Relaxed surfaces of Cu2VO5 (Pnnm)

Miller indices refer to the conventional cell with roughly a = 8.1 Å, b = 9.2 Å, c = 5.8 Å. A slab's termination, or an adsorbate's site, needn't be the most stable one. Unless it was free, the lattice is the bulk crystal's, which may come from another functional.

A (101) slab (24 Cu, 60 O and 12 V atoms), relaxed in r2SCAN with the first 40 atoms held:
96
Lattice="9.1278 0 0 0 9.8409 0 0 0 29.2565" pbc="T T F"
O 5.203 2.353 11.738
O 8.488 7.274 11.738
O 6.889 4.669 11.897
O 6.802 9.59 11.897
O 2.326 3.29 12.742
O 2.238 8.211 12.742
O 3.925 0.686 12.901
O 0.639 5.606 12.901
Cu 4.564 2.318 13.465
Cu 0 7.238 13.465
V 6.799 4.663 13.559
V 6.892 9.583 13.559
O 5.213 3.987 14.03
Cu 0.918 4.085 13.962
O 8.478 8.907 14.03
Cu 3.646 9.005 13.962
O 6.802 1.304 14.127
O 6.889 6.224 14.127
O 8.167 3.746 14.198
O 5.525 8.667 14.198
O 2.238 0.035 15.129
O 0.961 2.513 15.058
O 2.326 4.955 15.129
O 3.603 7.433 15.058
O 3.915 2.272 15.226
O 0.649 7.192 15.226
Cu 8.21 2.174 15.295
Cu 5.481 7.094 15.295
V 2.329 1.596 15.697
V 2.235 6.517 15.697
Cu 4.564 3.941 15.792
Cu 0 8.861 15.792
O 8.488 0.653 16.355
O 5.203 5.573 16.355
O 6.802 2.969 16.515
O 6.889 7.889 16.515
O 2.238 1.59 17.359
O 2.326 6.51 17.359
O 3.925 3.906 17.518
O 0.639 8.826 17.518
O 6.748 1.312 7.161
O 6.944 6.239 7.162
V 7.077 1.372 8.697
O 8.992 2.219 8.678
V 6.614 6.294 8.698
O 4.698 7.14 8.678
O 8.332 0.05 9.113
O 5.359 4.971 9.113
Cu 8.484 3.821 9.335
Cu 5.206 8.743 9.334
O 6.81 3.008 9.404
O 6.879 7.928 9.409
O 5.599 0.705 9.536
O 8.09 5.624 9.537
Cu 0.66 0.957 9.663
Cu 3.902 5.878 9.663
O 2.148 1.84 10.317
O 2.414 6.761 10.317
Cu 5.422 3.678 10.467
Cu 8.269 8.599 10.468
O 0.806 4.188 10.572
O 3.635 4.333 10.647
O 3.756 9.109 10.573
O 0.928 9.254 10.648
V 2.227 3.364 11.094
V 2.336 8.284 11.094
Cu 4.708 0.717 11.213
Cu 8.984 5.637 11.213
Cu 0.144 0.622 18.043
Cu 4.42 5.542 18.043
V 6.9 2.895 18.163
V 6.791 7.816 18.163
O 5.492 1.925 18.608
O 8.198 6.847 18.609
O 8.32 2.07 18.684
O 5.37 6.991 18.684
Cu 3.705 2.58 18.789
Cu 0.858 7.501 18.79
O 6.978 4.419 18.94
O 6.712 9.339 18.94
Cu 5.224 0.382 19.593
Cu 8.466 5.302 19.593
O 1.035 0.633 19.72
O 3.527 5.555 19.72
O 2.315 3.251 19.847
Cu 0.642 2.437 19.923
Cu 3.92 7.358 19.922
O 2.247 8.171 19.853
O 3.768 1.289 20.144
O 0.795 6.208 20.144
O 0.134 4.039 20.578
V 2.05 4.885 20.558
O 4.428 8.96 20.579
V 2.513 9.807 20.56
O 2.184 0.026 22.096
O 2.38 4.94 22.094

A (110) slab (16 Cu, 40 O and 8 V atoms), relaxed in r2SCAN with the first 18 atoms held:
64
Lattice="5.6291 0 0 0 12.1849 0 0 0 27.9204" pbc="T T F"
O 0 10.889 12.122
O 2.815 10.901 12.15
Cu 2.815 7.191 12.48
O 0 1.405 12.76
O 1.455 3.727 13.327
O 4.174 3.727 13.327
Cu 0 11.909 13.695
V 2.815 10.258 13.818
O 2.815 8.494 13.887
O 2.815 6.058 14.033
V 2.815 4.293 14.103
Cu 0 2.642 14.225
O 1.455 10.824 14.594
O 4.174 10.824 14.594
O 0 0.962 15.16
Cu 2.815 7.36 15.441
O 0 3.662 15.798
O 2.815 3.651 15.77
O 1.456 10.413 7.334
O 4.173 10.413 7.334
V 2.815 11.091 8.038
O 2.815 0.64 8.067
Cu 0 9.567 8.221
O 0 7.921 9.045
Cu 2.815 1.79 9.496
O 2.815 10.494 9.745
O 0 10.565 9.803
O 2.815 3.483 10.34
O 1.339 0.955 10.398
O 4.29 0.955 10.398
O 0 3.417 10.505
V 0 7.55 10.729
Cu 1.425 4.576 10.884
Cu 4.204 4.576 10.884
V 0 1.701 11.042
Cu 1.401 10.713 10.954
Cu 4.228 10.713 10.954
O 0 5.764 11.123
O 2.815 5.74 11.212
O 1.365 8.183 11.461
O 4.264 8.183 11.461
O 1.365 6.369 16.46
O 4.264 6.369 16.46
O 2.815 8.812 16.708
O 0 8.787 16.797
V 0 0.666 16.879
Cu 1.401 3.839 16.966
Cu 4.228 3.839 16.966
Cu 1.425 9.975 17.036
Cu 4.204 9.975 17.036
V 0 7.002 17.191
O 0 11.135 17.415
O 1.339 1.412 17.523
O 4.29 1.412 17.523
O 2.815 11.069 17.58
O 0 3.987 18.118
O 2.815 4.058 18.175
Cu 2.815 0.577 18.424
O 0 6.631 18.875
Cu 0 4.986 19.699
O 2.815 1.728 19.853
V 2.815 3.462 19.882
O 1.457 4.141 20.586
O 4.173 4.141 20.586

A (100) slab (16 Cu, 40 O and 8 V atoms), relaxed in r2SCAN with the first 30 atoms held:
64
Lattice="5.6291 0 0 0 9.1278 0 0 0 30.7039" pbc="T T F"
O 2.815 5.525 12.068
O 0 8.488 12.333
O 2.815 8.478 12.362
O 1.359 2.238 12.527
O 4.27 2.238 12.527
Cu 2.815 3.646 12.481
V 2.815 6.892 13.185
V 0 2.329 13.483
O 1.455 6.802 14.141
O 4.174 6.802 14.141
Cu 0 8.21 14.187
O 0 3.915 14.306
O 2.815 3.925 14.335
O 0 0.961 14.6
Cu 1.419 4.564 15.352
Cu 4.211 4.564 15.352
O 0 8.167 16.104
O 0 5.213 16.397
O 2.815 5.203 16.369
Cu 0 0.918 16.517
O 1.455 2.326 16.563
O 4.174 2.326 16.563
V 0 6.799 17.221
V 2.815 2.235 17.519
Cu 2.815 5.481 18.223
O 1.359 6.889 18.177
O 4.27 6.889 18.177
O 2.815 0.649 18.342
O 0 0.639 18.371
O 2.815 3.603 18.636
O 0.204 7.846 7.924
O 4.466 1.929 8.297
O 1.591 2.396 8.328
Cu 5.303 0.323 8.447
Cu 5.588 3.438 8.482
O 0.807 5.069 8.544
O 3.902 4.109 8.849
V 0.362 6.609 9.151
V 2.95 2.404 9.277
O 4.5 6.538 10.03
O 2.903 0.879 10.243
O 1.542 7.174 10.187
O 0.002 0.552 10.263
Cu 3.413 5.118 10.292
O 2.516 3.546 10.615
Cu 1.433 9.034 11.214
Cu 4.235 0.076 11.348
Cu 1.394 9.051 19.356
Cu 4.196 0.094 19.489
O 3.112 5.581 20.089
Cu 2.214 4.009 20.411
O 5.627 8.576 20.441
O 4.082 1.953 20.519
O 2.725 8.248 20.462
O 1.124 2.591 20.669
V 2.677 6.723 21.427
V 5.264 2.519 21.551
O 1.724 5.017 21.854
O 4.82 4.058 22.161
Cu 0.039 5.689 22.222
Cu 0.326 8.805 22.256
O 4.035 6.731 22.377
O 1.16 7.198 22.408
O 5.427 1.282 22.779

A (210) slab (24 Cu, 60 O and 12 V atoms, net moment 0.6 μB), relaxed in r2SCAN with the first 56 atoms held:
96
Lattice="5.6291 0 0 0 19.9606 0 0 0 29.5671" pbc="T T F"
V 0 17.883 11.844
O 0 4.322 11.881
V 2.815 7.817 11.882
O 0 14.703 11.993
O 2.815 14.706 12.023
O 0 19.666 11.956
O 2.815 19.687 11.979
O 2.815 9.52 12.351
Cu 1.419 0.722 12.65
Cu 4.211 0.722 12.65
O 2.815 11.885 12.949
O 0 1.739 13.343
O 2.815 1.718 13.321
O 0 6.702 13.307
O 2.815 6.7 13.277
V 2.815 13.588 13.418
O 0 17.083 13.419
V 0 3.523 13.455
Cu 0 15.198 13.801
Cu 2.815 10.334 14.086
O 1.359 3.992 14.293
O 4.27 3.992 14.293
O 1.455 13.892 14.328
O 4.174 13.892 14.328
Cu 1.396 6.528 14.495
Cu 4.233 6.528 14.495
O 1.359 9.065 14.698
O 4.27 9.065 14.698
O 1.455 19.125 14.662
O 4.174 19.125 14.662
Cu 2.815 2.723 14.905
Cu 0 17.819 15.19
V 0 9.534 15.535
O 0 11.318 15.647
O 0 15.934 15.572
V 2.815 19.429 15.573
O 0 6.355 15.684
O 2.815 6.357 15.714
O 2.815 11.339 15.67
O 2.815 1.171 16.042
Cu 1.419 12.335 16.341
Cu 4.211 12.335 16.341
O 2.815 3.537 16.64
O 2.815 13.331 17.012
O 0 13.351 17.035
O 0 18.315 16.998
O 2.815 18.312 16.968
V 2.815 5.24 17.109
O 0 8.735 17.11
V 0 15.135 17.147
Cu 0 6.85 17.492
Cu 2.815 1.986 17.778
O 1.455 5.544 18.02
O 4.174 5.544 18.02
O 1.359 15.604 17.984
O 4.27 15.604 17.984
O 1.536 16.093 7.175
O 4.093 16.093 7.175
Cu 0 15.759 7.996
V 2.815 16.395 8.21
O 2.815 18.01 8.761
O 0 15.014 9.641
O 2.815 15.194 9.579
Cu 2.815 18.545 10.518
Cu 1.402 14.982 10.826
Cu 4.227 14.982 10.826
O 1.445 7.297 11.024
O 4.184 7.297 11.024
O 1.338 17.373 10.993
O 4.292 17.373 10.993
Cu 0 6.167 11.523
Cu 1.404 18.09 18.157
Cu 4.225 18.09 18.157
O 1.368 0.679 18.467
O 4.261 0.679 18.467
Cu 2.815 14.48 18.526
V 0 1.046 19.346
O 0 7.426 19.264
O 0 17.887 19.288
O 2.815 2.922 19.418
O 2.815 17.892 19.385
O 0 2.85 19.523
Cu 1.413 3.962 20.01
Cu 4.216 3.962 20.01
O 2.815 15.183 20.253
O 2.815 4.899 20.727
O 0 4.974 20.749
V 0 6.79 20.818
V 2.815 16.802 20.805
O 0 0.155 20.854
Cu 0 18.308 21.166
Cu 2.815 6.596 21.342
O 1.276 7.364 21.744
O 4.353 7.364 21.744
O 1.435 17.234 21.687
O 4.194 17.234 21.687
